Relaxed point defects in Na6Mg3Si4Se12 (P2)

Each is one defect in a periodic cell, named by the atoms that it adds and removes. Nearby atoms may have rearranged, and its site needn't be the most stable one. Unless it was free, the lattice is the bulk crystal's, which may come from another functional.

Se in place of one Si atom (Mg9Na18Se37Si11, charge -2), relaxed in r2SCAN+rVV10:
75
Lattice="0 -11.5751 0 -8.8846 0 7.4673 -11.1352 0 -7.4909" pbc="T T T"
Se -9.583 -2.213 -5.972
Se -11.693 -0.768 -5.919
Se -9.774 -9.528 -5.683
Se -9.87 -5.723 -5.743
Na -12.081 -9.818 -4.117
Na -9.09 -0.1 -4.02
Na -5.637 -9.593 -3.776
Na -15.52 -7.831 -3.801
Na -8.83 -7.76 -3.849
Na -12.155 -5.741 -3.844
Na -8.828 -3.735 -3.795
Se -17.623 -7.691 -1.866
Se -14.441 -5.669 -1.893
Se -17.75 -3.876 -1.859
Se -4.553 -11.502 -1.767
Se -14.56 -9.782 -1.791
Se -7.9 -9.771 -1.835
Se -10.974 -7.706 -1.843
Se -4.35 -7.63 -1.81
Se -7.809 -5.668 -1.824
Se -11.118 -3.874 -1.757
Se -4.454 -3.797 -1.755
Se -11.136 -11.53 -1.749
Se -7.824 -1.953 -1.702
Se -14.399 -1.944 -1.715
Se -17.959 -11.55 -1.425
Si -13.334 -11.571 -1.158
Si -16.622 -5.754 -1.229
Si -9.986 -5.777 -1.165
Si -3.308 -5.685 -1.153
Si -6.737 -0.017 -1.168
Mg -3.441 -9.527 -0.073
Na -13.281 -7.731 -0.096
Na -6.714 -7.706 -0.05
Mg -13.302 -3.918 -0.06
Mg -6.683 -3.854 -0.06
Mg -16.532 -1.886 -0.077
Mg -10.013 -1.916 -0.052
Mg -10.013 -9.67 -0.029
Na -19.913 -7.775 0.031
Mg -19.876 -3.851 0.009
Mg -3.352 -1.783 0.112
Mg -16.738 -9.62 0.196
Si -9.993 -5.774 1.119
Si -16.585 -5.745 1.062
Si -3.322 -5.702 1.127
Si -13.295 -0.04 1.125
Si -6.766 -0.025 1.116
Se -15.401 -3.873 1.637
Se -12.185 -1.981 1.609
Se -5.712 -1.982 1.649
Se -2.871 -11.27 1.667
Se -2.336 -7.642 1.748
Se -5.512 -5.635 1.732
Se -8.856 -3.88 1.682
Se -2.177 -3.81 1.704
Se -15.463 -0.007 1.737
Se -8.98 -0.022 1.659
Se -12.137 -9.776 1.811
Se -8.993 -7.709 1.79
Se -15.455 -7.59 1.751
Se -12.152 -5.684 1.768
Se -5.831 -9.691 1.872
Na -7.73 -5.749 3.7
Na -14.404 -5.642 3.707
Na -11.037 -3.683 3.721
Na -4.39 -3.674 3.681
Na -11.09 -7.779 3.771
Na -11.096 -0.158 3.828
Na -4.693 -0.11 3.838
Na -7.905 -9.732 3.92
Se -10.016 -5.689 5.663
Se -10.06 -9.878 5.949
Se -10.021 -1.978 5.895
Si -8.993 -0.145 6.826

Se in place of one Si atom (Mg9Na18Se37Si11, charge -4), loosely relaxed in r2SCAN+rVV10:
75
Lattice="0 -11.5751 0 -8.8846 0 7.4673 -11.1352 0 -7.4909" pbc="T T T"
Si -11.136 -0.088 -6.394
Se -10.039 -5.749 -5.896
Se -10.093 -2.024 -5.894
Se -9.943 -9.888 -5.676
Se -6.567 -2.825 -4.187
Na -8.898 -7.639 -4.039
Na -9.062 -3.962 -3.949
Na -8.559 -0.487 -3.947
Na -12.138 -9.594 -3.832
Na -12.228 -5.696 -3.801
Na -15.548 -0.156 -3.776
Na -15.559 -7.632 -3.566
Na -15.734 -3.865 -3.59
Se -14.361 -9.782 -1.994
Se -14.282 -1.958 -1.961
Se -7.81 -9.858 -1.866
Se -14.386 -5.696 -1.894
Se -4.394 -7.774 -1.8
Se -10.901 -7.74 -1.822
Se -17.849 -0.021 -1.811
Se -10.995 -0.005 -1.81
Se -17.713 -7.782 -1.737
Se -7.76 -5.748 -1.734
Se -17.934 -3.88 -1.706
Se -10.993 -3.877 -1.732
Se -4.473 -3.934 -1.656
Se -4.473 -0.032 -1.678
Se -7.787 -1.999 -1.443
Si -13.235 -0.06 -1.343
Si -9.925 -5.807 -1.12
Si -3.362 -5.846 -1.137
Si -6.665 -0.06 -1.072
Si -16.843 -5.828 -0.25
Mg -13.322 -3.972 -0.296
Mg -16.753 -2.007 -0.269
Mg -9.986 -9.695 -0.073
Mg -16.596 -9.462 -0.065
Na -13.408 -7.678 -0.1
Mg -3.347 -9.685 -0.027
Na -6.694 -7.815 0.006
Mg -19.961 -4.009 -0.046
Mg -6.654 -3.941 0.047
Mg -3.34 -1.984 0.002
Mg -10 -1.917 0.031
Si -13.324 -0.074 0.929
Si -3.364 -5.813 1.138
Se -15.522 -3.85 1.104
Si -9.996 -5.785 1.164
Si -6.653 -0.039 1.196
Se -15.55 -11.522 1.33
Se -12.213 -1.99 1.515
Se -2.225 -11.572 1.645
Se -8.872 -11.533 1.73
Se -12.143 -9.844 1.682
Se -15.632 -7.756 1.658
Se -2.281 -3.888 1.691
Se -5.554 -1.98 1.704
Se -2.402 -7.774 1.779
Se -9.015 -7.749 1.805
Se -12.172 -5.708 1.762
Se -5.551 -5.74 1.779
Se -8.851 -3.908 1.793
Se -5.494 -9.778 1.853
Na -14.727 -5.609 3.39
Na -14.554 -9.605 3.473
Na -11.207 -7.814 3.677
Na -11.241 -3.732 3.71
Na -11.185 -0.209 3.68
Na -7.742 -9.546 3.841
Na -7.673 -5.789 3.914
Se -10.106 -9.841 5.615
Se -10.115 -5.754 5.6
Se -10.07 -2.001 5.781
Si -8.909 -0.094 6.281
Na -8.87 -7.801 7.453

Se in place of one Si atom (Mg9Na18Se37Si11, charge -6), loosely relaxed in r2SCAN+rVV10:
75
Lattice="0 -11.5751 0 -8.8846 0 7.4673 -11.1352 0 -7.4909" pbc="T T T"
Mg -10.957 -3.626 -7.291
Na -10.98 -7.691 -7.135
Se -9.982 -1.814 -5.793
Se -9.867 -5.579 -5.615
Se -13.567 -7.777 -5.417
Se -9.511 -9.463 -5.301
Na -11.556 -11.274 -4.566
Na -8.992 -3.502 -3.831
Na -15.198 -3.316 -3.843
Na -8.622 -0.058 -3.835
Na -8.656 -7.6 -3.661
Na -12.181 -5.911 -3.739
Na -5.524 -5.556 -3.699
Na -15.626 -7.73 -3.548
Se -10.929 -7.723 -1.861
Se -4.415 -7.598 -1.934
Se -14.555 -5.545 -1.853
Si -13.415 -11.412 -1.797
Se -7.557 -9.726 -1.793
Se -17.88 -7.41 -1.802
Se -7.832 -5.605 -1.772
Se -11.167 -3.887 -1.817
Se -7.544 -2.018 -1.778
Se -10.643 -0.039 -1.769
Se -17.881 -3.718 -1.72
Se -4.407 -3.865 -1.596
Se -4.347 -11.572 -1.478
Se -18.102 -11.388 -1.504
Se -15.029 -9.555 -1.534
Se -14.781 -1.911 -1.471
Si -10.042 -5.764 -1.178
Si -3.295 -5.835 -1.121
Si -16.733 -5.585 -1.14
Si -6.572 -0.058 -1.107
Na -13.337 -7.706 -0.19
Mg -9.901 -1.874 -0.212
Mg -9.941 -9.775 -0.13
Mg -13.47 -3.746 -0.103
Na -6.586 -7.699 0.002
Mg -6.675 -3.906 -0.024
Mg -3.33 -2.064 0.209
Mg -16.822 -1.713 0.176
Se -1.034 -10.151 0.311
Mg -16.736 -9.679 0.371
Si -13.26 -11.537 0.56
Mg -3.436 -10.396 0.832
Si -10.028 -5.756 1.094
Si -6.795 -0.161 1.141
Si -3.312 -5.924 1.179
Si -16.59 -5.633 1.156
Se -12.166 -1.941 1.299
Se -12.142 -9.748 1.506
Se -8.96 -0.091 1.583
Se -15.281 -11.569 1.711
Se -8.972 -7.66 1.729
Se -2.093 -4.086 1.724
Se -8.89 -3.873 1.656
Se -5.912 -2.14 1.745
Se -15.413 -7.435 1.807
Se -5.5 -5.66 1.794
Se -12.182 -5.649 1.759
Se -15.474 -3.753 1.774
Se -5.732 -9.819 1.879
Se -2.856 -0.764 2.321
Na -14.353 -9.543 3.574
Na -11.81 -0.446 3.562
Na -11.111 -7.706 3.711
Na -7.762 -5.567 3.717
Na -11.031 -3.69 3.736
Na -7.59 -9.432 3.879
Na -4.864 -0.063 4.084
Se -10.096 -10.169 4.405
Se -10.021 -5.726 5.701
Se -10.084 -1.956 5.965
Si -9.257 -11.371 6.081

Se in place of one Si atom (Mg9Na18Se37Si11, charge +1, atomic moments summing to 0.7 μB), relaxed in r2SCAN+rVV10:
75
Lattice="0 -11.5751 0 -8.8846 0 7.4673 -11.1352 0 -7.4909" pbc="T T T"
Se -11.175 -0.072 -6.124
Se -9.841 -2.171 -5.907
Se -9.818 -9.656 -5.742
Se -9.966 -5.654 -5.686
Na -12.259 -9.542 -3.761
Na -12.24 -5.682 -3.761
Na -15.546 -3.731 -3.77
Na -8.847 -0.168 -3.772
Na -8.889 -7.723 -3.662
Na -5.57 -5.702 -3.743
Na -8.847 -3.732 -3.681
Na -15.672 -0.245 -3.675
Se -14.518 -9.806 -1.852
Se -11.125 -11.545 -1.763
Se -7.833 -9.778 -1.814
Se -17.675 -7.709 -1.836
Se -11.027 -7.695 -1.786
Se -4.355 -7.655 -1.827
Se -14.487 -5.698 -1.81
Se -7.826 -5.693 -1.778
Se -17.799 -3.872 -1.782
Se -4.485 -11.554 -1.749
Se -11.136 -3.859 -1.734
Se -4.484 -3.825 -1.749
Se -14.413 -1.993 -1.693
Se -7.792 -1.968 -1.654
Se -17.858 -0.003 -1.604
Si -16.669 -5.767 -1.188
Si -3.337 -5.71 -1.159
Si -13.325 -0.047 -1.174
Si -6.682 -0.04 -1.155
Si -10.01 -5.757 -1.137
Mg -16.604 -9.654 -0.077
Mg -3.405 -9.551 -0.141
Mg -16.578 -1.971 -0.058
Mg -10.012 -9.657 -0.031
Na -13.359 -7.754 -0.001
Na -6.678 -7.737 0.002
Mg -13.31 -3.915 -0.022
Mg -6.696 -3.906 -0.014
Mg -10.011 -1.918 -0.023
Mg -3.456 -1.891 0.034
Si -16.686 -5.759 1.095
Si -10.016 -5.763 1.141
Si -3.332 -5.715 1.121
Si -6.694 -0.07 1.122
Si -13.323 -0.048 1.104
Se -15.537 -11.573 1.646
Se -2.589 -11.347 1.641
Se -12.219 -1.976 1.62
Se -8.895 -11.535 1.692
Se -2.334 -7.662 1.744
Se -15.515 -3.887 1.699
Se -8.881 -3.864 1.715
Se -2.189 -3.816 1.701
Se -5.642 -2.013 1.664
Se -12.171 -9.79 1.792
Se -5.471 -9.845 1.822
Se -15.748 -7.733 1.769
Se -9.008 -7.713 1.778
Se -12.194 -5.69 1.787
Se -5.506 -5.679 1.774
Na -14.459 -9.628 3.694
Na -7.786 -9.62 3.74
Na -11.121 -7.762 3.705
Na -4.422 -7.762 3.714
Na -7.762 -5.725 3.706
Na -11.115 -3.682 3.714
Na -11.112 -0.156 3.732
Se -10.049 -5.658 5.634
Se -10.009 -9.783 5.766
Se -10.033 -1.934 5.959
Si -8.907 -0.049 6.409
Mg -8.876 -3.944 7.429
Na -8.867 -7.66 7.452

Se in place of one Si atom (Mg9Na18Se37Si11, charge -1, atomic moments summing to 0.6 μB), relaxed in r2SCAN+rVV10:
75
Lattice="0 -11.5751 0 -8.8846 0 7.4673 -11.1352 0 -7.4909" pbc="T T T"
Se -9.6 -2.221 -5.972
Se -11.469 -0.476 -5.953
Se -9.827 -9.568 -5.678
Se -9.893 -5.751 -5.722
Na -12.177 -9.685 -3.956
Na -8.977 -0.118 -3.916
Na -8.84 -7.76 -3.786
Na -12.183 -5.727 -3.811
Na -8.826 -3.748 -3.775
Se -14.456 -5.681 -1.874
Se -11.137 -11.531 -1.761
Se -4.544 -11.513 -1.759
Se -14.547 -9.786 -1.812
Se -7.882 -9.77 -1.836
Se -17.639 -7.708 -1.847
Se -10.99 -7.707 -1.83
Se -4.347 -7.632 -1.805
Se -7.814 -5.671 -1.814
Se -17.761 -3.888 -1.842
Se -11.119 -3.87 -1.757
Se -4.46 -3.805 -1.753
Se -14.401 -1.963 -1.719
Se -7.822 -1.957 -1.693
Se -17.931 -11.552 -1.489
Si -16.633 -5.766 -1.216
Si -9.993 -5.773 -1.161
Si -3.307 -5.687 -1.153
Si -13.335 -0.012 -1.17
Si -6.731 -0.024 -1.164
Mg -3.467 -9.54 -0.061
Na -13.303 -7.734 -0.063
Mg -13.3 -3.923 -0.056
Mg -16.53 -1.928 -0.09
Mg -10.014 -9.666 -0.029
Na -19.958 -7.752 -0.002
Na -6.714 -7.702 -0.042
Mg -19.887 -3.893 0.003
Mg -6.689 -3.861 -0.049
Mg -10.017 -1.916 -0.043
Mg -16.714 -9.645 0.118
Mg -3.424 -1.816 0.074
Si -16.606 -5.766 1.073
Si -9.999 -5.773 1.123
Si -3.314 -5.684 1.126
Si -13.306 -0.037 1.112
Si -6.76 -0.022 1.117
Se -2.77 -11.315 1.629
Se -12.207 -1.979 1.609
Se -15.545 -7.661 1.749
Se -2.338 -7.634 1.75
Se -5.501 -5.634 1.741
Se -15.414 -3.906 1.655
Se -8.863 -3.875 1.688
Se -2.163 -3.795 1.715
Se -5.7 -1.973 1.656
Se -15.49 -0.011 1.701
Se -8.971 -0.006 1.667
Se -12.149 -9.779 1.804
Se -5.76 -9.706 1.845
Se -8.999 -7.711 1.787
Se -12.162 -5.684 1.774
Na -14.491 -9.611 3.692
Na -4.403 -7.81 3.695
Na -14.413 -5.685 3.712
Na -7.732 -5.749 3.694
Na -11.053 -3.679 3.721
Na -4.395 -3.683 3.684
Na -11.1 -7.773 3.758
Na -11.113 -0.166 3.805
Na -4.635 -0.125 3.811
Na -7.881 -9.697 3.872
Se -10.015 -5.673 5.658
Se -10.06 -9.856 5.892
Se -10.032 -1.977 5.951
Si -8.968 -0.112 6.687

Se in place of one Si atom (Mg9Na18Se37Si11, charge -3, atomic moments summing to 0.6 μB), loosely relaxed in r2SCAN+rVV10:
75
Lattice="0 -11.5751 0 -8.8846 0 7.4673 -11.1352 0 -7.4909" pbc="T T T"
Se -9.684 -2.019 -6.122
Se -9.872 -9.761 -5.948
Se -9.915 -5.675 -5.77
Se -12.211 -0.767 -5.414
Na -12.149 -9.791 -4.033
Na -8.95 -7.867 -3.986
Na -9.111 -0.132 -3.992
Na -8.888 -3.646 -3.902
Na -12.215 -5.738 -3.837
Se -7.9 -9.773 -1.885
Se -17.608 -7.682 -1.9
Se -10.982 -7.714 -1.876
Se -14.435 -5.672 -1.867
Se -7.826 -5.666 -1.888
Se -17.748 -3.869 -1.885
Se -4.543 -11.511 -1.802
Se -14.387 -9.743 -1.82
Se -4.39 -7.612 -1.842
Se -11.122 -3.876 -1.775
Se -4.479 -3.812 -1.774
Se -11.059 -11.542 -1.685
Se -14.314 -1.959 -1.721
Se -7.818 -1.957 -1.742
Se -17.753 -11.548 -1.562
Si -16.627 -5.743 -1.252
Si -9.983 -5.78 -1.205
Si -3.329 -5.683 -1.176
Si -6.723 -0.02 -1.204
Si -13.267 -0.007 -1.144
Mg -3.243 -9.509 -0.258
Mg -16.53 -1.847 -0.174
Na -6.728 -7.711 -0.091
Mg -6.67 -3.874 -0.099
Mg -19.981 -3.755 -0.053
Mg -16.665 -9.7 -0.034
Mg -9.992 -9.68 -0.004
Na -13.264 -7.723 -0.032
Mg -13.292 -3.9 -0.038
Mg -10 -1.939 -0.045
Mg -3.264 -1.732 0.14
Si -19.747 -0.099 0.058
Si -16.619 -5.737 1.039
Si -10.008 -5.785 1.088
Si -3.339 -5.73 1.107
Si -13.262 -0.038 1.144
Si -6.768 -0.041 1.086
Se -15.441 -3.874 1.636
Se -8.85 -3.898 1.646
Se -12.179 -1.988 1.641
Se -5.695 -1.999 1.59
Se -8.974 -0.059 1.646
Se -15.446 -11.561 1.711
Se -2.329 -7.654 1.729
Se -15.574 -7.646 1.716
Se -5.535 -5.681 1.712
Se -2.231 -3.856 1.746
Se -3.107 -11.121 1.771
Se -12.107 -9.777 1.834
Se -5.894 -9.691 1.846
Se -9.006 -7.711 1.765
Se -12.155 -5.655 1.762
Na -4.407 -7.887 3.643
Na -14.467 -9.584 3.676
Na -7.743 -5.762 3.692
Na -14.403 -5.674 3.67
Na -4.418 -3.69 3.661
Na -10.956 -3.561 3.864
Na -4.718 -0.149 3.93
Na -7.901 -9.853 3.983
Na -10.953 -7.917 3.952
Na -10.959 -0.141 3.968
Se -10.031 -5.661 5.652
Se -9.984 -9.834 5.914
Se -10.017 -1.873 6.096
Na -8.822 -7.728 7.412

Se in place of one Si atom (Mg9Na18Se37Si11, charge -5, atomic moments summing to 0.5 μB), loosely relaxed in r2SCAN+rVV10:
75
Lattice="0 -11.5751 0 -8.8846 0 7.4673 -11.1352 0 -7.4909" pbc="T T T"
Mg -10.974 -3.651 -7.302
Na -10.949 -7.683 -7.145
Se -9.991 -1.844 -5.798
Se -9.856 -5.587 -5.633
Se -9.448 -9.474 -5.386
Se -13.559 -7.755 -5.447
Se -13.974 -0.699 -5.102
Na -11.507 -11.218 -4.789
Na -8.688 -0.085 -3.853
Na -12.176 -5.891 -3.763
Na -8.989 -3.541 -3.846
Na -15.245 -3.359 -3.845
Na -8.672 -7.599 -3.706
Na -15.588 -7.729 -3.582
Se -10.929 -7.699 -1.87
Se -4.417 -7.572 -1.944
Se -10.936 -11.529 -1.83
Se -7.677 -9.743 -1.799
Se -14.521 -5.562 -1.849
Se -7.822 -5.599 -1.795
Se -11.17 -3.875 -1.805
Se -7.631 -1.977 -1.799
Se -14.822 -9.646 -1.654
Se -17.76 -7.483 -1.735
Se -17.859 -3.742 -1.739
Se -4.393 -3.822 -1.599
Si -13.411 -11.552 -1.54
Se -4.384 -11.51 -1.46
Se -18.058 -11.402 -1.479
Se -14.743 -1.964 -1.469
Si -10.02 -5.751 -1.174
Si -3.302 -5.807 -1.125
Si -16.688 -5.585 -1.131
Si -6.613 -0.038 -1.121
Mg -9.973 -1.872 -0.279
Na -13.305 -7.705 -0.183
Mg -9.987 -9.723 -0.117
Mg -13.428 -3.81 -0.051
Na -6.595 -7.701 -0.017
Mg -6.688 -3.89 -0.042
Se -1.089 -10.071 0.215
Mg -16.826 -1.736 0.191
Mg -16.677 -9.634 0.261
Mg -3.333 -2.019 0.265
Si -13.263 -0.001 0.77
Mg -3.456 -10.351 0.884
Si -10.008 -5.752 1.1
Si -6.842 -0.15 1.12
Si -3.321 -5.896 1.172
Si -16.571 -5.628 1.16
Se -12.158 -1.971 1.378
Se -9.033 -0.127 1.472
Se -12.163 -9.746 1.567
Se -15.332 -11.551 1.737
Se -8.979 -7.671 1.735
Se -2.106 -4.056 1.735
Se -8.877 -3.871 1.661
Se -5.904 -2.11 1.717
Se -15.383 -7.435 1.778
Se -12.168 -5.659 1.753
Se -5.507 -5.649 1.791
Se -15.469 -3.738 1.776
Se -5.786 -9.819 1.882
Na -14.405 -9.526 3.616
Na -7.745 -5.622 3.734
Na -11.8 -0.518 3.693
Na -11.083 -7.745 3.767
Na -14.375 -5.526 3.757
Na -10.979 -3.702 3.755
Na -7.541 -9.377 3.939
Na -4.908 -0.113 4.067
Se -10.009 -10.234 4.323
Se -10.01 -5.714 5.717
Se -10.089 -1.935 6
Si -9.228 -11.365 6.069

One interstitial Na atom (Mg18Na37Se72Si24, charge +1), relaxed in r2SCAN+rVV10:
151
Lattice="2.2506 0 14.9581 8.8846 -11.5751 -7.4673 8.8846 11.5751 -7.4673" pbc="T T T"
Si 17.767 -0.04 -13.793
Na 13.327 -3.69 -11.201
Na 13.328 -0.162 -11.201
Na 13.327 3.8 -11.201
Se 14.393 1.786 -9.251
Se 11.218 3.878 -9.253
Se 11.226 -7.697 -9.243
Se 11.082 -3.862 -9.18
Se 11.107 0.027 -9.165
Se 11.08 7.721 -9.186
Se 14.451 -1.97 -9.085
Se 17.77 0.009 -9.142
Si 12.229 -5.754 -8.596
Si 15.559 -0.041 -8.581
Si 12.222 5.825 -8.608
Na 8.888 -7.736 -7.467
Mg 12.198 -1.913 -7.496
Mg 12.195 1.934 -7.467
Mg 8.894 7.686 -7.467
Si 12.197 -5.79 -6.312
Si 8.883 -0.037 -6.335
Si 15.577 -0.007 -6.306
Si 12.208 5.826 -6.329
Se 13.35 -3.88 -5.756
Se 10.008 -1.96 -5.826
Se 16.649 -1.957 -5.753
Se 9.983 9.604 -5.814
Se 10.042 -9.786 -5.652
Se 10.03 -5.689 -5.664
Se 13.369 0.001 -5.697
Se 10.043 1.798 -5.664
Se 13.215 3.876 -5.695
Se 10.035 5.902 -5.671
Se 16.736 1.816 -5.639
Na 7.779 -9.606 -3.723
Na 11.109 -7.787 -3.723
Na 7.758 -5.718 -3.723
Na 4.443 -3.686 -3.734
Na 11.003 -3.712 -3.734
Na 14.453 -2.042 -3.722
Na 4.444 -0.165 -3.734
Na 11.021 -0.117 -3.705
Na 17.885 -0.118 -3.739
Na 7.773 1.973 -3.724
Na 14.452 2.051 -3.723
Na 4.443 3.794 -3.734
Na 11.109 3.822 -3.739
Na 7.781 5.859 -3.73
Na 11.115 7.89 -3.727
Se 9.01 -7.7 -1.776
Se 5.512 -5.673 -1.791
Se 12.186 -5.652 -1.793
Se 5.507 1.789 -1.8
Se 12.17 1.816 -1.804
Se 9.005 3.885 -1.773
Se 15.69 3.877 -1.751
Se 5.519 5.893 -1.783
Se 12.186 5.906 -1.783
Se 8.858 -3.861 -1.699
Se 15.555 -3.88 -1.687
Se 12.256 -1.957 -1.692
Se 2.209 0.012 -1.712
Se 8.878 0.015 -1.67
Se 15.537 0.001 -1.747
Se 8.872 7.729 -1.701
Se 5.559 -1.974 -1.641
Si 10.012 -5.755 -1.13
Si 6.66 -0.044 -1.124
Si 13.329 -0.006 -1.139
Si 10.013 5.826 -1.127
Mg 10.026 -9.657 0.004
Na 6.677 -7.719 0.006
Mg 6.655 -3.89 0.015
Mg 13.334 -3.909 0.036
Mg 3.332 -1.917 0.005
Mg 9.971 -1.931 0.021
Mg 3.33 1.89 -0.003
Mg 9.995 1.919 0.018
Mg 16.711 1.934 0.022
Na 6.675 3.836 0.011
Na 13.345 3.856 0.017
Mg 6.688 7.667 -0.013
Mg 13.366 7.685 0.007
Mg 10.05 9.645 0.002
Mg 16.708 -1.913 0.052
Si 10.008 -5.75 1.149
Si 6.666 -0.039 1.15
Si 13.347 -0.041 1.137
Si 10.009 5.819 1.153
Se 14.454 -1.97 1.641
Se 4.467 -3.859 1.728
Se 11.149 -3.846 1.724
Se 7.769 -1.971 1.665
Se 4.452 0.016 1.707
Se 11.136 0.008 1.697
Se 17.799 0.026 1.72
Se 11.163 7.713 1.722
Se 11.016 -7.692 1.793
Se 7.835 -5.67 1.806
Se 14.502 -5.682 1.805
Se 7.834 1.79 1.824
Se 14.513 1.786 1.808
Se 4.332 3.854 1.794
Se 11.011 3.874 1.797
Se 7.836 5.922 1.816
Se 14.509 5.902 1.814
Na 12.247 -9.602 3.747
Na 5.57 -5.704 3.745
Na 8.906 -3.685 3.75
Na 2.228 -0.162 3.742
Na 8.91 -0.162 3.748
Na 5.568 1.94 3.745
Na 12.241 1.969 3.746
Na 8.914 3.788 3.745
Na 5.568 5.749 3.745
Na 12.263 5.858 3.745
Na 8.912 -7.754 3.761
Na 12.24 -5.717 3.754
Na 9.018 7.864 3.757
Se 9.978 -9.777 5.688
Se 9.986 -5.672 5.694
Se 3.303 1.79 5.668
Se 9.979 1.789 5.676
Se 6.805 3.855 5.694
Se 9.992 5.887 5.687
Se 6.67 -3.859 5.762
Se 3.368 -1.97 5.825
Se 10.038 -1.971 5.838
Se 6.685 0.017 5.783
Se 10.014 9.616 5.849
Si 4.471 -0.039 6.341
Si 11.139 -0.04 6.349
Si 7.824 5.785 6.335
Si 7.813 -5.749 6.351
Mg 11.127 -3.889 7.49
Mg 7.804 -1.918 7.485
Mg 7.807 1.89 7.493
Na 4.462 3.836 7.479
Na 11.133 3.84 7.491
Si 7.799 -5.751 8.63
Si 4.477 -0.045 8.615
Si 7.792 5.822 8.618
Se 5.577 -1.974 9.131
Se 8.941 -3.854 9.209
Se 2.258 0.014 9.16
Se 8.928 0.012 9.202
Se 8.94 7.713 9.204
Se 8.803 -7.698 9.274
Se 5.629 1.789 9.291
Se 8.795 3.878 9.265
Si 2.255 -0.037 13.826

Na in place of one Mg atom (Mg17Na37Se72Si24, charge -1), relaxed in r2SCAN+rVV10:
150
Lattice="2.2506 0 14.9581 8.8846 -11.5751 -7.4673 8.8846 11.5751 -7.4673" pbc="T T T"
Si 17.752 -0.03 -13.79
Na 13.325 -3.687 -11.198
Na 16.62 1.95 -11.185
Se 11.158 -7.56 -9.368
Se 14.392 1.798 -9.261
Se 11.223 3.872 -9.253
Se 11.097 -3.785 -9.163
Se 11.098 0.036 -9.173
Se 11.088 7.714 -9.185
Se 14.457 -1.953 -9.115
Se 17.773 0.024 -9.146
Si 12.211 -5.717 -8.611
Si 15.562 -0.034 -8.59
Si 12.222 5.821 -8.604
Na 8.944 -7.753 -7.468
Mg 8.898 -3.888 -7.47
Mg 12.222 -1.902 -7.465
Mg 12.222 1.918 -7.464
Na 15.562 3.847 -7.457
Si 12.231 -5.719 -6.318
Si 8.881 -0.034 -6.339
Si 15.559 -0.031 -6.315
Si 12.221 5.821 -6.324
Se 13.344 -3.786 -5.767
Se 9.987 -1.953 -5.814
Se 16.666 -1.962 -5.808
Se 13.345 0.036 -5.755
Se 9.99 9.61 -5.821
Se 10.04 -5.652 -5.674
Se 10.051 1.797 -5.666
Se 13.221 3.872 -5.677
Se 10.042 5.9 -5.673
Se 16.724 1.798 -5.642
Se 9.93 -9.788 -5.547
Na 11.112 -7.767 -3.747
Na 7.79 -5.708 -3.735
Na 14.451 -5.648 -3.717
Na 4.442 -3.67 -3.725
Na 11.117 -3.686 -3.729
Na 11.116 -0.155 -3.723
Na 17.801 -0.16 -3.716
Na 4.45 -0.142 -3.727
Na 7.821 1.951 -3.744
Na 14.453 1.981 -3.72
Na 4.445 3.807 -3.717
Na 11.114 3.812 -3.72
Na 7.767 5.865 -3.726
Na 11.116 7.905 -3.735
Se 5.627 1.788 -1.913
Se 9.012 -7.697 -1.775
Se 5.516 -5.675 -1.788
Se 12.184 -5.665 -1.774
Se 12.184 1.804 -1.792
Se 9.006 3.893 -1.767
Se 15.68 3.89 -1.766
Se 5.517 5.922 -1.787
Se 12.195 5.916 -1.785
Se 8.875 -3.859 -1.717
Se 15.546 -3.856 -1.697
Se 8.924 -0.009 -1.671
Se 15.55 0.028 -1.698
Se 8.875 7.729 -1.708
Se 5.569 -1.965 -1.641
Se 12.255 -1.968 -1.638
Si 10.01 -5.751 -1.128
Si 6.691 -0.029 -1.138
Si 13.346 -0.028 -1.123
Si 10.019 5.833 -1.128
Mg 10.017 -9.656 0.01
Mg 6.672 -3.867 0.009
Mg 13.347 -3.895 0.015
Mg 10.023 -1.91 0.003
Mg 16.67 -1.91 0.027
Mg 3.337 -1.847 0.003
Na 3.336 1.946 0.003
Mg 9.991 1.902 0.017
Mg 16.702 1.903 0.013
Na 6.615 3.822 0.007
Na 13.347 3.856 0.016
Mg 6.66 7.686 0.009
Mg 13.347 7.703 0.015
Mg 10.011 9.67 0.016
Si 6.677 -0.062 1.148
Si 10.004 -5.759 1.151
Si 13.347 -0.029 1.153
Si 10.007 5.836 1.152
Se 7.846 -1.978 1.629
Se 4.469 -3.861 1.725
Se 11.148 -3.858 1.726
Se 14.438 -1.968 1.669
Se 11.144 0.028 1.728
Se 17.769 -0.009 1.7
Se 11.153 7.73 1.736
Se 11.013 -7.698 1.794
Se 7.831 -5.676 1.805
Se 14.509 -5.666 1.804
Se 4.529 -0.107 1.817
Se 7.839 1.789 1.819
Se 14.509 1.803 1.823
Se 11.015 3.889 1.794
Se 7.835 5.905 1.803
Se 14.499 5.916 1.815
Se 4.401 4.014 1.906
Na 5.568 -5.694 3.741
Na 12.242 -5.649 3.747
Na 8.904 -3.685 3.745
Na 8.892 -0.16 3.747
Na 2.223 -0.142 3.734
Na 5.547 1.966 3.71
Na 12.241 1.981 3.75
Na 8.892 3.8 3.739
Na 15.58 3.812 3.749
Na 12.262 -9.61 3.788
Na 8.918 -7.776 3.757
Na 15.578 -0.155 3.754
Na 12.241 5.881 3.757
Na 8.905 7.89 3.753
Se 9.97 -9.786 5.679
Se 9.975 -5.67 5.693
Se 3.301 1.803 5.676
Se 9.97 1.798 5.673
Se 6.795 3.879 5.701
Se 9.978 5.899 5.692
Se 6.656 -3.844 5.761
Se 3.348 -1.961 5.838
Se 10.028 -1.962 5.837
Se 6.673 0.032 5.787
Se 9.963 9.597 5.868
Si 7.803 -5.738 6.344
Si 4.459 -0.03 6.345
Si 11.135 -0.031 6.345
Si 7.804 5.818 6.346
Mg 7.798 -1.904 7.48
Mg 7.791 1.919 7.486
Na 11.133 3.847 7.488
Na 4.462 3.851 7.483
Mg 11.136 7.708 7.488
Si 7.79 -5.742 8.624
Si 4.464 -0.031 8.619
Si 7.798 5.824 8.625
Se 5.576 -1.961 9.126
Se 8.933 -3.846 9.205
Se 2.25 0.032 9.177
Se 8.92 0.024 9.174
Se 8.933 7.715 9.215
Se 8.803 -7.682 9.262
Se 5.622 1.802 9.288
Se 8.796 3.877 9.269
Se 4.396 -0.108 13.147
Si 2.248 -0.062 13.816
